Relaxed surfaces of GaVO4 (I-4)

Miller indices refer to the conventional cell with roughly a = 5.6 Å, c = 8.1 Å. A slab's termination, or an adsorbate's site, needn't be the most stable one. Unless it was free, the lattice is the bulk crystal's, which may come from another functional.

A (100) slab with H added as an adsorbate (Ga3HO12V3, net moment 1 μB), relaxed in r2SCAN with the first 11 atoms held:
19
Lattice="5.379 0 0 0 8.0327 0 0 0 22.5239" pbc="T T F"
O 4.734 6.87 6.207
O 1.468 5.135 6.639
V 0.063 6.001 7.318
Ga 2.64 4.359 7.683
O 4.314 4.784 7.961
O 2.129 2.982 8.711
O 0.601 6.965 8.658
O 3.98 1.043 9.49
V 2.689 1.999 10.012
Ga 0 7.995 10.012
O 1.399 1.043 10.534
O 3.236 2.975 11.328
O 4.768 7.105 11.462
O 0.936 4.748 12.039
Ga 2.608 4.307 12.347
V 5.209 5.987 12.711
O 3.772 5.154 13.371
H 1.727 6.749 14.009
O 0.762 6.818 13.99
